Relaxed point defects in Sr2ZnWO6 (P21/c)

Each is one defect in a periodic cell, named by the atoms that it adds and removes. Nearby atoms may have rearranged, and its site needn't be the most stable one. Unless it was free, the lattice is the bulk crystal's, which may come from another functional.

One interstitial Sr atom (O48Sr17W8Zn8), loosely relaxed in r2SCAN:
81
Lattice="0 -11.2128 0 5.6203 -5.6064 -7.9214 5.6327 -5.6064 7.9232" pbc="T T T"
Sr 4.765 -13.121 -5.959
Sr 5.702 -8.444 -6.002
Sr 6.569 -14.898 -5.93
O 5.295 -10.874 -5.886
O 5.701 -5.916 -5.925
O 6.686 -12.727 -4.334
O 4.635 -15.279 -4.235
O 7.169 -10.044 -4.09
O 7.389 -15.845 -4.006
W 5.63 -11.127 -3.925
O 6.831 -7.222 -3.906
O 4.112 -6.78 -3.854
W 5.685 -5.694 -3.936
O 4.042 -12.348 -3.817
O 4.405 -9.699 -3.677
O 5.679 -16.651 -2.068
Sr 5.572 -13.966 -2.086
O 5.911 -11.333 -2.06
Sr 8.46 -16.724 -1.96
O 8.147 -13.919 -1.951
Sr 2.76 -11.183 -2.023
Sr 8.448 -11.202 -1.988
Sr 5.638 -8.338 -2.014
Sr 2.841 -5.586 -2.012
O 2.813 -3.023 -1.963
O 8.477 -8.632 -1.917
O 2.557 -8.307 -1.924
O 9.909 -15.185 -0.312
O 9.576 -18.049 -0.168
O 4.041 -12.549 -0.179
O 9.658 -12.496 -0.171
O 4.422 -9.565 -0.233
O 6.893 -7.206 -0.184
W 2.915 -8.425 -0.075
O 3.994 -6.859 -0.145
O 1.352 -1.695 -0.105
O 4.376 -15.218 -0.017
W 8.436 -13.972 -0.036
Zn 5.654 -11.228 -0.016
O 1.834 -10.092 0.006
W 8.351 -8.411 -0.045
Zn 5.622 -5.602 -0.02
W 2.865 -2.867 -0.049
Zn 0.043 -0.07 -0.038
O 7.225 -15.466 0.094
O 7.285 -9.956 0.122
O 1.672 -4.374 0.107
O 6.982 -12.783 0.21
O 9.975 -20.675 0.32
O 1.286 -7.381 0.326
O 8.158 -19.312 1.921
O 8.721 -14.057 1.869
O 2.937 -13.944 1.875
O 3.191 -8.485 1.916
Sr 8.242 -16.625 1.975
Sr 5.628 -14.068 1.956
Sr 3.017 -11.49 1.959
Sr 8.597 -11.244 1.967
O 5.432 -11.15 2.049
Sr 5.675 -8.473 2.006
Sr 2.797 -5.771 1.974
O 5.594 -5.721 2.061
O 6.866 -12.718 3.722
O 7.229 -10.065 3.802
O 7.112 -15.588 3.863
O 4.433 -15.292 3.903
Zn 8.45 -13.991 3.942
W 5.595 -16.782 3.984
Zn 2.849 -14.036 3.956
W 5.702 -11.24 3.957
Zn 2.96 -8.457 4.003
Zn 8.36 -8.386 3.969
O 4.175 -12.405 4.096
O 6.783 -7.057 4.131
O 4.085 -6.762 4.078
O 4.577 -9.7 4.19
O 5.615 -16.608 5.907
O 5.944 -11.339 5.868
Sr 5.579 -13.955 6.022
Sr 5.672 -8.354 5.952
Zn 5.636 -11.121 7.857

One interstitial Sr atom (O48Sr17W8Zn8, charge +1, atomic moments summing to 0.9 μB), loosely relaxed in r2SCAN:
81
Lattice="0 -11.2128 0 5.6203 -5.6064 -7.9214 5.6327 -5.6064 7.9232" pbc="T T T"
Sr 5.693 -8.437 -5.998
Sr 6.545 -14.908 -5.926
Sr 4.755 -13.132 -5.94
O 5.303 -10.885 -5.866
O 5.737 -5.931 -5.91
O 4.613 -15.288 -4.267
O 6.68 -12.719 -4.321
O 7.146 -10.031 -4.066
O 7.356 -15.822 -3.976
W 5.625 -11.123 -3.908
O 4.106 -6.788 -3.863
W 5.668 -5.699 -3.915
O 4.048 -12.347 -3.808
O 6.836 -7.201 -3.83
O 4.391 -9.704 -3.682
O 5.601 -16.616 -2.057
Sr 5.57 -13.981 -2.077
O 5.898 -11.321 -2.054
Sr 8.446 -16.735 -1.952
Sr 2.741 -11.214 -2.009
Sr 8.454 -11.226 -1.98
Sr 5.629 -8.373 -2.005
Sr 2.836 -5.598 -2.004
O 8.163 -13.914 -1.935
O 8.509 -8.661 -1.906
O 2.582 -8.312 -1.91
O 2.878 -3.053 -1.942
O 9.89 -15.198 -0.28
O 9.581 -18.068 -0.16
O 4.043 -12.567 -0.152
O 4.408 -9.584 -0.216
O 6.915 -7.185 -0.239
O 1.349 -1.688 -0.171
O 9.658 -12.503 -0.138
W 2.914 -8.427 -0.068
W 8.346 -8.411 -0.055
O 3.999 -6.882 -0.119
W 8.43 -13.971 -0.026
Zn 5.644 -11.238 -0.005
O 1.818 -10.076 0.003
Zn 5.621 -5.6 0
W 2.855 -2.867 -0.033
Zn 0.046 -0.087 -0.042
O 7.203 -15.449 0.093
O 4.343 -15.242 0.091
O 7.254 -9.921 0.117
O 1.65 -4.361 0.109
O 6.985 -12.765 0.204
O 1.289 -7.388 0.328
O 9.95 -20.671 0.351
O 8.142 -19.295 1.903
O 8.689 -14.056 1.878
O 2.849 -13.899 1.881
O 3.169 -8.508 1.91
Sr 8.238 -16.61 1.981
Sr 5.63 -14.038 1.969
Sr 3.024 -11.46 1.98
Sr 8.594 -11.228 1.977
Sr 5.66 -8.473 2.027
Sr 2.799 -5.752 1.986
O 5.456 -11.178 2.064
O 5.641 -5.792 2.079
O 4.399 -15.329 3.823
O 6.873 -12.712 3.774
O 7.204 -10.045 3.823
O 7.085 -15.583 3.876
Zn 8.446 -13.998 3.945
Zn 2.846 -14.032 3.958
W 5.698 -11.242 3.971
Zn 2.94 -8.46 4.01
Zn 8.355 -8.385 3.984
W 5.587 -5.581 3.99
O 4.185 -12.425 4.104
O 4.095 -6.787 4.08
O 4.543 -9.723 4.167
O 6.796 -7.051 4.2
O 5.557 -16.564 5.902
O 5.918 -11.314 5.88
Sr 5.588 -13.955 6.029
Sr 5.668 -8.417 5.951
Zn 5.625 -11.13 7.881

One interstitial Sr atom (O48Sr17W8Zn8, charge +2), relaxed in HSE06:
81
Lattice="0 -11.2128 0 5.6203 -5.6064 -7.9214 5.6327 -5.6064 7.9232" pbc="T T T"
Sr 5.69 -8.44 -6.017
Sr 6.554 -14.896 -5.934
Sr 4.737 -13.127 -5.947
O 5.744 -5.916 -5.877
O 5.31 -10.902 -5.849
O 4.655 -15.31 -4.273
O 6.655 -12.712 -4.332
O 7.138 -10.042 -4.059
O 7.318 -15.833 -3.986
W 5.632 -11.12 -3.902
O 4.125 -6.776 -3.855
W 5.657 -5.709 -3.911
O 4.066 -12.333 -3.827
O 6.812 -7.201 -3.825
O 4.413 -9.702 -3.676
O 5.606 -16.643 -2.078
Sr 5.575 -13.977 -2.069
O 5.897 -11.323 -2.067
Sr 8.469 -16.723 -1.959
Sr 2.734 -11.225 -2.006
Sr 8.461 -11.23 -1.979
Sr 5.656 -8.394 -1.989
Sr 2.81 -5.591 -1.994
O 8.167 -13.912 -1.925
O 8.497 -8.649 -1.895
O 2.59 -8.31 -1.904
O 2.885 -3.04 -1.939
O 9.889 -15.183 -0.276
O 4.4 -9.575 -0.227
O 6.917 -7.196 -0.232
O 1.356 -1.691 -0.167
O 9.567 -18.074 -0.145
O 4.038 -12.57 -0.147
O 9.646 -12.501 -0.121
W 2.923 -8.419 -0.081
W 8.346 -8.412 -0.051
O 3.996 -6.892 -0.124
Zn 5.63 -16.809 0.01
W 8.427 -13.97 -0.023
Zn 5.64 -11.241 0.005
O 1.821 -10.052 0.006
W 2.859 -2.866 -0.033
Zn 0.047 -0.093 -0.041
O 7.218 -15.451 0.09
O 4.342 -15.237 0.076
O 7.261 -9.914 0.109
O 1.657 -4.353 0.104
O 6.989 -12.772 0.207
O 9.94 -20.658 0.346
O 1.307 -7.402 0.325
O 8.145 -19.311 1.895
O 8.688 -14.061 1.875
O 2.847 -13.901 1.874
O 3.159 -8.513 1.889
Sr 8.229 -16.617 1.983
Sr 5.63 -14.043 1.969
Sr 3.031 -11.459 1.977
Sr 8.564 -11.222 1.967
Sr 5.669 -8.466 2.04
Sr 2.802 -5.745 1.984
O 5.456 -11.163 2.074
O 5.638 -5.776 2.084
O 4.407 -15.329 3.834
O 6.868 -12.71 3.771
O 7.204 -10.057 3.839
O 7.084 -15.598 3.882
Zn 8.438 -14.013 3.94
Zn 2.852 -14.026 3.951
W 5.698 -11.245 3.97
Zn 2.947 -8.457 4.015
Zn 8.341 -8.379 3.985
W 5.583 -5.577 3.989
O 4.188 -12.415 4.095
O 4.093 -6.777 4.072
O 4.548 -9.727 4.173
O 6.781 -7.051 4.191
O 5.557 -16.578 5.896
O 5.908 -11.328 5.874
Sr 5.59 -13.963 6.022
Sr 5.663 -8.408 5.952
Zn 5.623 -11.122 7.875

One interstitial Sr atom (O48Sr17W8Zn8, charge +1, atomic moments summing to 0.9 μB), loosely relaxed in HSE06:
81
Lattice="0 -11.2128 0 5.6203 -5.6064 -7.9214 5.6327 -5.6064 7.9232" pbc="T T T"
Sr 4.758 -13.124 -5.971
Sr 5.69 -8.427 -5.99
Sr 6.529 -14.937 -5.895
O 5.303 -10.893 -5.854
O 5.711 -5.943 -5.938
O 4.578 -15.265 -4.261
O 6.656 -12.704 -4.339
O 7.144 -10.049 -4.073
O 7.386 -15.791 -3.96
W 5.634 -11.119 -3.895
O 6.857 -7.19 -3.865
O 4.087 -6.792 -3.859
W 5.686 -5.688 -3.93
O 4.068 -12.324 -3.835
O 4.415 -9.704 -3.67
Sr 5.575 -14.009 -2.091
O 5.903 -11.336 -2.068
O 5.586 -16.593 -2.049
Sr 2.74 -11.22 -2.008
Sr 8.458 -11.233 -1.985
Sr 5.557 -8.25 -2.04
Sr 2.857 -5.589 -2.028
Sr 8.429 -16.726 -1.95
O 8.151 -13.901 -1.923
O 8.494 -8.675 -1.895
O 2.57 -8.332 -1.89
O 2.878 -3.045 -1.933
O 9.888 -15.179 -0.292
O 6.906 -7.208 -0.252
O 9.567 -18.077 -0.164
O 4.025 -12.561 -0.152
O 4.418 -9.549 -0.236
O 1.35 -1.705 -0.171
O 9.636 -12.499 -0.148
W 2.909 -8.43 -0.06
W 8.335 -8.424 -0.057
O 3.968 -6.883 -0.12
Zn 5.624 -16.805 -0.009
W 8.423 -13.965 -0.027
Zn 5.634 -11.232 0.005
O 1.842 -10.071 0.032
W 2.86 -2.867 -0.031
Zn 0.051 -0.102 -0.043
O 7.222 -15.455 0.101
O 4.347 -15.226 0.1
O 1.666 -4.359 0.116
O 6.977 -12.778 0.212
O 7.269 -9.926 0.15
O 9.939 -20.65 0.34
O 1.287 -7.42 0.336
O 8.148 -19.274 1.88
O 8.693 -14.062 1.866
O 2.856 -13.901 1.877
O 3.159 -8.505 1.893
Sr 8.242 -16.614 1.98
Sr 5.634 -14.042 1.97
Sr 3.008 -11.481 2.016
Sr 8.638 -11.238 1.999
Sr 5.679 -8.486 2.035
Sr 2.806 -5.752 1.985
O 5.422 -11.184 2.078
O 5.642 -5.798 2.084
O 4.41 -15.342 3.827
O 6.85 -12.724 3.769
O 7.196 -10.061 3.805
O 7.091 -15.6 3.867
Zn 8.448 -13.99 3.942
Zn 2.852 -14.036 3.96
W 5.7 -11.248 3.973
Zn 2.95 -8.472 4.018
Zn 8.403 -8.425 3.969
W 5.6 -5.589 3.986
O 4.191 -12.419 4.133
O 4.107 -6.787 4.087
O 4.567 -9.723 4.176
O 6.801 -7.055 4.195
O 5.578 -16.566 5.896
O 5.94 -11.316 5.873
Sr 5.681 -8.417 5.947
Sr 5.581 -13.95 6.031
Zn 5.621 -11.11 7.87

One Zn vacancy (O48Sr16W8Zn7, charge -2), loosely relaxed in r2SCAN:
79
Lattice="0 -11.2128 0 5.6203 -5.6064 -7.9214 5.6327 -5.6064 7.9232" pbc="T T T"
Sr 5.66 -14.29 -6.051
O 5.308 -11.117 -5.855
Sr 5.616 -8.483 -5.945
O 5.276 -5.602 -5.782
O 7.133 -15.642 -4.203
O 6.772 -12.734 -4.242
O 7.115 -10.026 -4.166
O 6.833 -7.113 -4.181
W 5.622 -11.231 -3.963
Zn 2.813 -8.411 -3.962
W 5.622 -5.611 -3.964
Zn 2.812 -2.805 -3.962
O 4.433 -15.334 -3.693
O 4.109 -12.388 -3.713
O 4.429 -9.73 -3.716
O 4.151 -6.839 -3.687
O 5.974 -11.277 -2.07
O 5.956 -16.87 -2.05
Sr 8.454 -16.708 -1.985
Sr 5.597 -13.904 -1.969
Sr 8.52 -11.025 -1.952
Sr 5.606 -8.274 -1.972
Sr 2.834 -5.5 -1.978
O 8.084 -14.121 -1.916
Sr 2.795 -11.088 -1.93
O 2.513 -8.463 -1.894
O 8.111 -8.398 -1.894
O 2.489 -2.847 -1.913
O 9.513 -12.533 -0.276
O 9.91 -20.72 -0.246
O 9.603 -18.064 -0.19
O 4.315 -15.23 -0.248
O 9.939 -15.19 -0.219
O 4 -12.532 -0.231
O 4.364 -9.579 -0.225
O 4.02 -6.902 -0.239
W 8.453 -19.603 0.008
W 8.427 -14.009 -0.016
Zn 5.628 -11.214 -0.001
W 2.83 -8.418 0.016
Zn 0.002 -5.608 -0.001
Zn 5.627 -5.607 -0.001
W 2.799 -2.822 -0.007
O 7.234 -15.523 0.238
O 6.891 -12.848 0.226
O 7.257 -9.896 0.232
O 1.316 -7.238 0.22
O 6.939 -7.196 0.248
O 1.652 -4.363 0.192
O 1.345 -1.704 0.246
O 1.742 -9.892 0.276
O 8.765 -19.58 1.914
O 3.144 -14.028 1.894
O 8.743 -13.964 1.894
Sr 8.461 -11.34 1.931
O 3.171 -8.306 1.916
Sr 8.419 -16.928 1.977
Sr 5.648 -14.154 1.975
Sr 2.734 -11.402 1.951
Sr 5.658 -8.521 1.967
Sr 2.803 -5.72 1.986
O 5.299 -5.557 2.047
O 5.283 -11.149 2.071
O 7.106 -15.589 3.689
O 6.828 -12.698 3.715
O 7.144 -10.038 3.713
O 6.821 -7.093 3.696
W 5.632 -16.814 3.96
W 5.634 -11.199 3.965
Zn 2.818 -8.411 3.961
Zn 2.817 -2.804 3.96
O 4.421 -15.313 4.183
O 4.139 -12.4 4.165
O 4.485 -9.693 4.241
O 4.123 -6.786 4.205
O 5.977 -16.824 5.78
Sr 5.64 -13.942 5.941
O 5.948 -11.311 5.856
Sr 5.595 -8.138 6.055

One Zn vacancy (O48Sr16W8Zn7), loosely relaxed in r2SCAN:
79
Lattice="0 -11.2128 0 5.6203 -5.6064 -7.9214 5.6327 -5.6064 7.9232" pbc="T T T"
Sr 5.641 -13.989 -5.96
Sr 5.554 -8.511 -5.981
O 5.401 -11.166 -5.825
O 6.979 -15.582 -4.466
O 6.8 -6.959 -4.481
O 6.883 -12.618 -4.094
O 7.075 -9.879 -4.106
O 4.224 -6.72 -4.092
Zn 8.444 -14.014 -3.92
W 5.644 -11.178 -3.922
Zn 2.793 -2.836 -3.918
W 5.695 -16.785 -3.817
O 4.401 -9.711 -3.776
O 4.47 -15.355 -3.697
O 4.19 -12.393 -3.711
O 6.092 -16.987 -2.086
O 5.929 -11.143 -2.022
Sr 2.74 -5.562 -1.958
Sr 8.649 -16.78 -1.882
O 8.006 -14.292 -1.936
Sr 5.545 -13.812 -1.927
Sr 2.77 -11.099 -1.928
Sr 8.531 -11.057 -1.92
O 2.659 -8.365 -1.936
Sr 5.634 -8.432 -1.931
O 2.528 -2.842 -1.916
O 8.294 -8.442 -1.806
O 9.508 -12.676 -0.359
O 4.318 -15.254 -0.295
O 4.137 -6.905 -0.308
O 9.9 -15.289 -0.185
O 3.997 -12.529 -0.222
O 9.714 -18.21 -0.084
O 4.412 -9.565 -0.112
W 8.375 -14.082 -0.047
Zn 5.606 -11.226 0.031
W 2.889 -8.363 0.028
Zn 0.032 -5.612 0.02
W 2.802 -2.828 -0.002
O 10.015 -20.88 0.055
O 1.779 -9.826 0.102
W 8.384 -8.36 0.122
Zn 5.585 -5.58 0.095
O 7.211 -15.629 0.232
O 6.871 -12.896 0.165
O 7.303 -9.918 0.209
O 1.41 -7.155 0.176
O 1.638 -4.354 0.151
O 6.943 -7.22 0.258
O 1.356 -1.706 0.267
O 10.376 -10.504 1.226
O 3.174 -14.108 1.877
O 8.645 -14.039 1.872
Sr 2.785 -11.334 1.861
O 3.138 -8.254 1.916
O 8.675 -19.547 1.983
Sr 5.666 -14.18 2.009
Sr 8.281 -11.413 1.98
Sr 2.793 -5.64 2.032
Sr 8.451 -16.854 2.06
O 5.381 -11.193 2.068
Sr 5.618 -8.518 2.082
O 5.289 -5.593 2.095
O 7.094 -15.603 3.753
O 6.808 -12.732 3.796
O 7.097 -10.06 3.808
O 6.852 -7.085 3.763
Zn 2.87 -14.023 3.929
Zn 8.42 -14.038 3.955
W 5.594 -11.252 3.982
W 5.627 -5.63 4.012
O 4.069 -12.41 4.079
O 4.411 -15.346 4.201
O 4.422 -9.736 4.192
O 4.155 -6.847 4.25
O 5.936 -16.813 5.834
O 5.813 -11.354 5.875
Sr 5.719 -14.108 6.07
Sr 5.619 -8.194 6.07

One Zn vacancy (O48Sr16W8Zn7, charge +2), loosely relaxed in r2SCAN:
79
Lattice="0 -11.2128 0 5.6203 -5.6064 -7.9214 5.6327 -5.6064 7.9232" pbc="T T T"
Zn 5.621 -11.229 -7.891
O 5.318 -6.483 -7.105
Sr 5.608 -14.162 -6.1
O 5.096 -5.502 -6.015
O 5.405 -11.208 -5.838
Sr 5.647 -8.68 -5.818
O 6.876 -6.964 -4.414
O 6.968 -15.523 -4.213
O 6.877 -12.723 -4.193
O 7.072 -9.995 -4.071
Zn 8.421 -8.43 -3.965
W 5.637 -11.291 -3.923
Zn 2.85 -8.464 -3.942
W 5.632 -5.66 -3.878
O 4.317 -15.481 -3.821
O 4.18 -12.534 -3.752
O 4.273 -6.955 -3.753
O 4.398 -9.844 -3.737
Sr 5.845 -13.979 -2.164
O 5.996 -16.874 -2.091
Sr 8.551 -16.848 -1.968
O 5.929 -11.392 -2.042
Sr 2.776 -11.133 -1.992
O 8.138 -8.179 -1.95
Sr 2.713 -5.753 -2.032
Sr 8.59 -11.101 -1.943
O 2.583 -8.44 -1.923
Sr 5.631 -8.411 -1.918
O 8.404 -13.792 -1.805
O 2.346 -2.502 -1.766
O 9.896 -20.678 -0.352
O 4.422 -15.207 -0.426
O 4.06 -6.913 -0.258
O 4.338 -9.627 -0.193
O 9.601 -18.036 -0.055
O 10.032 -15.054 -0.117
W 3.019 -14.146 -0.079
O 3.853 -12.448 -0.073
W 8.453 -19.601 -0.034
Zn 5.649 -11.221 -0.028
O 7.22 -9.852 0.032
W 2.832 -8.447 -0.004
O 7.305 -15.532 0.08
W 8.414 -14.095 0.094
O 9.71 -12.27 0.087
O 1.388 -7.154 0.14
Zn 5.621 -5.713 0.064
O 1.61 -4.169 0.129
O 1.681 -9.87 0.21
O 6.954 -7.153 0.235
O 7.011 -12.807 0.262
O 2.974 -13.979 1.799
O 8.656 -19.711 1.877
O 8.722 -14.02 1.943
Sr 5.66 -8.461 1.931
O 3.145 -8.354 1.876
Sr 8.439 -16.971 2.023
Sr 2.894 -11.187 2.022
Sr 8.258 -11.184 2.009
Sr 2.772 -5.753 2.021
O 5.303 -5.391 1.995
Sr 5.632 -14.023 2.146
O 5.506 -11.115 2.069
O 6.885 -7.01 3.61
O 7.062 -15.518 3.74
W 5.632 -16.806 3.928
O 6.948 -12.563 3.854
Zn 2.833 -8.391 3.9
Zn 8.431 -8.404 3.938
O 4.222 -12.5 3.994
W 5.608 -11.192 3.99
O 6.993 -9.86 3.959
O 4.186 -6.844 4.021
O 4.271 -9.819 4.13
O 4.369 -15.34 4.159
O 5.896 -16.913 5.751
Sr 5.512 -8.308 5.83
Sr 5.69 -14.042 5.921
O 5.74 -11.272 5.892

One Zn vacancy (O48Sr16W8Zn7, charge +1, atomic moments summing to 0.8 μB), loosely relaxed in r2SCAN:
79
Lattice="0 -11.2128 0 5.6203 -5.6064 -7.9214 5.6327 -5.6064 7.9232" pbc="T T T"
Sr 5.663 -14.247 -6.07
O 5.397 -11.132 -5.855
Sr 5.711 -8.538 -5.813
O 5.272 -5.489 -5.682
O 6.838 -12.702 -4.214
O 7.111 -9.999 -4.116
O 6.887 -6.994 -4.055
O 7 -15.489 -4.02
Zn 2.827 -14.024 -3.957
Zn 2.846 -8.441 -3.97
W 5.629 -11.242 -3.947
Zn 8.405 -8.403 -3.942
W 5.575 -5.602 -3.872
O 4.149 -12.453 -3.76
O 4.417 -9.771 -3.74
O 4.214 -6.912 -3.638
O 4.263 -15.412 -3.506
Sr 5.802 -13.966 -2.121
O 5.951 -11.324 -2.063
Sr 8.46 -16.874 -2.025
Sr 2.782 -11.094 -1.995
Sr 8.537 -11.047 -2.026
Sr 2.73 -5.711 -1.999
O 5.944 -16.81 -1.948
O 2.518 -8.461 -1.919
Sr 5.645 -8.317 -1.948
O 8.181 -8.339 -1.892
O 8.338 -13.903 -1.839
O 2.29 -2.419 -1.749
O 4.397 -15.11 -0.263
O 9.818 -12.44 -0.279
O 9.905 -20.764 -0.235
O 9.999 -15.147 -0.17
O 4.362 -9.58 -0.22
O 3.99 -6.901 -0.196
O 9.596 -18.079 -0.094
W 2.957 -14.067 -0.069
O 3.93 -12.431 -0.111
W 8.468 -19.643 0.021
Zn 11.239 -16.85 0.016
Zn 5.657 -11.209 -0.03
W 2.819 -8.465 -0.021
Zn 5.626 -5.732 0.022
W 8.419 -14.147 0.063
O 11.108 -12.496 0.145
O 1.659 -4.221 0.088
O 7.293 -15.545 0.23
O 7.079 -12.792 0.222
O 1.715 -9.928 0.219
O 7.237 -9.894 0.151
O 1.334 -7.213 0.167
O 6.957 -7.214 0.28
O 2.683 -13.713 1.746
O 8.737 -19.702 1.937
O 8.852 -13.856 1.873
Sr 5.635 -8.513 1.939
O 3.102 -8.402 1.895
Sr 8.475 -17.025 2.02
Sr 8.421 -11.232 1.999
Sr 2.752 -5.804 1.984
O 5.268 -5.435 1.952
Sr 5.618 -14.015 2.073
Sr 2.829 -11.168 2.091
O 5.449 -11.161 2.057
O 7.096 -15.517 3.57
O 6.852 -7.024 3.632
O 6.945 -12.601 3.782
W 5.638 -16.778 3.858
O 7.014 -9.891 3.91
Zn 2.814 -8.389 3.932
O 4.361 -15.296 4.031
O 4.212 -12.507 4.023
W 5.631 -11.222 3.969
O 4.303 -9.828 4.108
O 4.177 -6.815 4.06
O 5.915 -16.695 5.669
Sr 5.504 -8.34 5.765
Sr 5.623 -14.058 5.942
O 5.784 -11.305 5.867

One Zn vacancy (O48Sr16W8Zn7, charge +4), loosely relaxed in r2SCAN:
79
Lattice="0 -11.2128 0 5.6203 -5.6064 -7.9214 5.6327 -5.6064 7.9232" pbc="T T T"
Sr 5.714 -13.899 -6.041
O 5.579 -11.195 -5.861
Sr 5.619 -8.544 -5.856
O 6.847 -6.827 -4.483
O 6.803 -15.429 -4.336
O 7.011 -12.543 -4.006
O 7.023 -9.834 -3.997
Zn 2.827 -8.428 -3.975
O 4.291 -6.833 -3.961
O 4.285 -12.525 -3.891
W 5.654 -11.197 -3.943
O 4.349 -9.8 -3.909
Zn 2.82 -2.826 -3.932
W 5.672 -16.793 -3.712
O 4.295 -15.489 -3.578
Sr 5.718 -13.846 -2.108
Sr 8.471 -11.13 -2.056
O 6.142 -16.954 -1.989
O 5.736 -11.213 -2.028
Sr 2.862 -11.107 -1.998
Sr 2.692 -5.76 -2.011
Sr 8.682 -16.9 -1.855
O 8.255 -14.051 -1.851
Sr 5.599 -8.485 -1.928
O 2.72 -8.444 -1.924
O 2.504 -13.685 -1.847
O 8.305 -8.379 -1.81
O 4.32 -15.235 -0.374
O 9.763 -12.584 -0.444
O 4.183 -6.934 -0.289
O 10.054 -21.03 -0.213
O 9.818 -15.317 -0.054
W 2.973 -14.095 -0.071
O 9.788 -18.34 0.012
W 8.302 -14.164 0.05
O 3.781 -12.404 -0.007
Zn 5.623 -11.23 0.037
O 4.378 -9.594 -0.029
W 2.891 -8.385 0.019
Zn 0.034 -5.594 0.029
O 1.395 -3.885 0.028
O 6.888 -12.884 0.138
O 7.323 -9.977 0.087
W 8.373 -8.419 0.108
O 1.525 -6.999 0.069
Zn 5.617 -5.693 0.127
O 1.668 -9.748 0.188
O 7.176 -15.579 0.254
O 10.786 -12.001 0.38
O 7.035 -7.218 0.355
O 10.3 -10.723 0.873
O 2.96 -14.068 1.819
O 8.723 -13.799 1.843
O 8.773 -19.906 1.928
O 3.062 -8.238 1.918
Sr 2.885 -11.111 2.041
O 5.286 -5.492 2.038
Sr 8.524 -16.883 2.091
Sr 8.173 -11.277 2.135
O 5.536 -11.201 2.099
Sr 5.56 -8.445 2.096
Sr 2.807 -5.652 2.061
Sr 5.602 -14.091 2.156
O 6.994 -6.999 3.592
O 7.082 -15.497 3.675
W 5.696 -16.849 3.964
Zn 2.859 -14.046 3.968
O 6.909 -12.618 3.951
O 4.176 -12.536 4.036
W 5.574 -11.241 4.017
O 6.945 -9.888 3.983
Zn 2.845 -8.374 3.979
O 4.213 -9.877 4.076
O 4.318 -6.944 4.131
O 4.373 -15.42 4.171
O 6.048 -16.843 5.756
O 5.676 -11.239 5.918
Sr 5.603 -8.423 5.897
Sr 5.758 -14.158 5.983

One Zn vacancy (O48Sr16W8Zn7, charge +3, atomic moments summing to 0.9 μB), loosely relaxed in r2SCAN:
79
Lattice="0 -11.2128 0 5.6203 -5.6064 -7.9214 5.6327 -5.6064 7.9232" pbc="T T T"
Zn 5.63 -11.238 -7.903
O 5.382 -6.367 -7.171
Sr 5.617 -14.099 -6.068
O 5.144 -5.486 -6.131
O 5.437 -11.205 -5.851
Sr 5.666 -8.679 -5.824
O 6.878 -6.946 -4.398
O 6.96 -15.514 -4.213
O 6.896 -12.695 -4.153
O 7.062 -9.972 -4.065
Zn 2.837 -8.442 -3.965
Zn 8.417 -8.416 -3.957
W 5.63 -11.271 -3.935
W 5.667 -16.854 -3.79
O 4.336 -15.488 -3.798
O 4.199 -12.545 -3.79
O 4.378 -9.836 -3.778
O 4.284 -6.916 -3.807
Sr 5.785 -13.918 -2.135
O 6.025 -16.905 -2.03
Sr 8.606 -16.882 -1.962
O 5.878 -11.357 -2.045
Sr 2.791 -11.123 -1.989
Sr 8.525 -11.068 -2.015
Sr 2.688 -5.761 -2.016
O 2.601 -8.449 -1.932
Sr 5.618 -8.449 -1.904
O 8.143 -8.216 -1.929
O 8.39 -13.778 -1.791
O 2.351 -2.47 -1.764
O 4.404 -15.233 -0.436
O 9.868 -20.746 -0.316
O 4.315 -9.643 -0.177
O 4.048 -6.93 -0.25
O 10.016 -15.053 -0.133
W 3.02 -14.151 -0.088
O 3.907 -12.477 -0.066
O 9.631 -18.091 -0.04
O 9.893 -12.188 0.024
Zn 5.634 -11.224 -0.011
O 7.203 -9.866 0.036
W 2.817 -8.459 -0.007
W 8.439 -8.411 -0.011
O 7.284 -15.57 0.105
W 8.371 -14.146 0.073
O 1.385 -7.155 0.133
Zn 5.597 -5.759 0.093
O 1.597 -4.171 0.078
O 1.653 -9.873 0.185
O 7.035 -12.804 0.253
O 6.963 -7.166 0.269
O 2.908 -13.969 1.783
O 8.66 -19.737 1.898
O 8.767 -13.915 1.895
O 3.099 -8.361 1.879
Sr 8.443 -17 2.043
Sr 2.905 -11.176 2.023
Sr 8.236 -11.185 2.036
Sr 5.631 -8.469 1.96
Sr 2.787 -5.759 2.018
O 5.297 -5.386 1.998
O 5.511 -11.099 2.072
Sr 5.595 -14.038 2.158
O 6.888 -7.005 3.62
O 7.067 -15.51 3.722
O 6.943 -12.573 3.837
W 5.636 -16.804 3.93
Zn 2.837 -8.395 3.905
Zn 8.418 -8.408 3.945
O 4.211 -12.505 3.975
W 5.608 -11.204 3.994
O 7.003 -9.871 3.984
O 4.2 -6.856 4.019
O 4.262 -9.825 4.141
O 4.353 -15.347 4.159
O 5.895 -16.895 5.751
Sr 5.536 -8.336 5.811
O 5.719 -11.298 5.895
Sr 5.686 -14.075 5.959
